Relaxed structures: Al0.4375Ga0.5625Sb/ZnSe0.125Te0.875 on GaSb(110)

Each layer is strained to the substrate's lattice, and an alloy is one quasirandom cell.

Bulk ZnSe0.125Te0.875, strained in its (110) plane (2 Se, 14 Te and 16 Zn atoms), relaxed in r2SCAN+rVV10:
32
Lattice="8.6394 0 0 0 12.218 0 0 0 8.4605" pbc="T T T"
Zn 4.303 0.013 1.067
Te 2.141 4.561 1.072
Te 6.494 4.564 1.078
Zn 0.002 6.098 1.057
Zn 4.311 6.07 1.071
Te 2.141 10.725 1.072
Te 6.498 10.732 1.072
Zn 0.018 0.1 1.152
Se 0.025 1.563 3.187
Te 4.306 1.571 3.188
Zn 6.584 2.959 3.178
Te 0.013 7.618 3.194
Te 4.304 7.618 3.191
Zn 6.478 9.135 3.183
Zn 2.159 9.153 3.175
Zn 2.071 3.05 3.263
Zn 0.001 0.08 5.193
Se 2.143 4.562 5.267
Te 6.494 4.564 5.269
Zn 0.091 6.009 5.289
Zn 4.228 5.994 5.274
Te 2.141 10.729 5.275
Te 6.497 10.729 5.272
Zn 4.319 12.212 5.284
Zn 2.155 3.128 7.305
Te 0.018 1.563 7.387
Te 4.3 1.564 7.391
Zn 6.481 3.043 7.401
Te 0.012 7.621 7.383
Te 4.306 7.614 7.386
Zn 2.151 9.17 7.401
Zn 6.488 9.158 7.392

A superlattice of the two layers (14 Al, 18 Ga, 32 Sb, 4 Se, 28 Te and 32 Zn atoms), relaxed in r2SCAN:
128
Lattice="8.6394 0 0 0 12.218 0 0 0 34.3162" pbc="T T T"
Sb 2.161 4.611 1.047
Sb 6.478 10.708 1.044
Al 0.001 0.02 1.102
Al 4.32 0.024 1.13
Sb 6.482 4.604 1.104
Sb 2.163 10.716 1.076
Al 0.003 6.133 1.159
Ga 4.321 6.103 1.188
Sb 4.33 1.6 3.271
Sb 8.627 1.596 3.253
Al 2.159 3.134 3.256
Ga 6.478 3.137 3.294
Sb 4.321 7.713 3.283
Sb 8.638 7.716 3.286
Al 2.159 9.256 3.284
Al 6.481 9.261 3.271
Ga 4.323 0.087 5.44
Ga 8.634 0.087 5.436
Sb 2.158 4.657 5.442
Ga 4.323 6.175 5.442
Ga 8.635 6.178 5.441
Sb 6.48 4.651 5.456
Sb 2.161 10.784 5.455
Sb 6.476 10.773 5.459
Sb 4.317 1.609 7.599
Sb 8.638 1.612 7.603
Ga 2.161 3.136 7.605
Ga 6.474 3.131 7.615
Sb 4.323 7.697 7.61
Sb 8.628 7.706 7.598
Al 2.157 9.241 7.616
Ga 6.473 9.232 7.609
Al 4.322 0.077 9.775
Al 8.632 0.082 9.785
Sb 2.163 4.645 9.78
Sb 6.472 4.636 9.79
Ga 4.322 6.168 9.776
Al 8.634 6.177 9.773
Sb 6.478 10.749 9.78
Sb 2.156 10.762 9.795
Sb 4.316 7.687 11.949
Sb 4.324 1.597 11.957
Sb 8.626 1.599 11.978
Al 2.159 3.135 11.977
Ga 6.472 3.131 11.968
Sb -0.001 7.694 11.956
Al 2.159 9.233 11.97
Al 6.476 9.229 11.966
Ga 4.319 0.092 14.125
Sb 6.474 4.671 14.121
Ga 4.32 6.206 14.138
Ga 8.634 6.197 14.132
Sb 2.161 10.78 14.135
Sb 6.472 10.772 14.14
Ga 8.633 0.083 14.154
Sb 2.159 4.674 14.154
Ga 2.153 3.043 16.232
Ga 6.477 3.05 16.199
Ga 6.48 9.172 16.241
Sb 4.319 1.548 16.312
Sb 8.631 1.549 16.349
Sb 4.317 7.662 16.34
Sb 8.636 7.667 16.316
Al 2.154 9.201 16.266
Zn 4.319 0.004 18.401
Zn 4.312 6.052 18.386
Zn 8.63 6.084 18.365
Zn 8.632 0.101 18.516
Te 2.135 4.515 18.49
Te 6.491 4.506 18.451
Te 2.137 10.696 18.478
Te 6.494 10.679 18.486
Se 0.025 1.494 20.608
Te 4.306 1.498 20.58
Zn 6.585 2.884 20.56
Te 0.013 7.529 20.575
Te 4.303 7.526 20.579
Zn 6.478 9.039 20.568
Zn 2.159 9.059 20.56
Zn 2.072 2.974 20.668
Zn 0.001 0.004 22.6
Te 6.493 4.496 22.65
Se 2.144 4.497 22.664
Zn 0.09 5.943 22.682
Zn 4.227 5.926 22.674
Te 2.146 10.654 22.653
Te 6.5 10.65 22.654
Zn 4.326 12.141 22.674
Zn 2.156 3.057 24.692
Te 0.019 1.493 24.789
Te 4.302 1.494 24.784
Zn 6.483 2.977 24.789
Te 4.308 7.549 24.785
Te 0.014 7.554 24.779
Zn 2.154 9.104 24.79
Zn 6.489 9.09 24.784
Te 2.147 4.493 26.918
Te 6.497 4.498 26.93
Zn 0.009 6.031 26.914
Zn 4.313 6.007 26.929
Te 2.143 10.656 26.924
Te 6.497 10.664 26.922
Zn 4.304 12.166 26.921
Zn 0.02 0.028 27.01
Se 0.029 1.495 29.04
Zn 6.59 2.894 29.031
Zn 2.164 9.083 29.028
Zn 6.48 9.066 29.03
Te 4.314 1.498 29.054
Zn 2.08 2.976 29.102
Te 0.016 7.548 29.059
Te 4.308 7.545 29.061
Zn 0.009 12.213 31.029
Se 2.146 4.483 31.1
Te 6.498 4.482 31.131
Zn 0.095 5.923 31.145
Zn 4.23 5.904 31.139
Te 2.147 10.649 31.133
Te 6.507 10.649 31.122
Zn 4.329 12.126 31.142
Te 0.02 1.534 33.203
Te 4.303 1.528 33.24
Zn 2.162 3.151 33.211
Te 0.017 7.572 33.235
Te 4.307 7.555 33.232
Zn 6.48 3.056 33.344
Zn 6.477 9.128 33.292
Zn 2.167 9.154 33.323
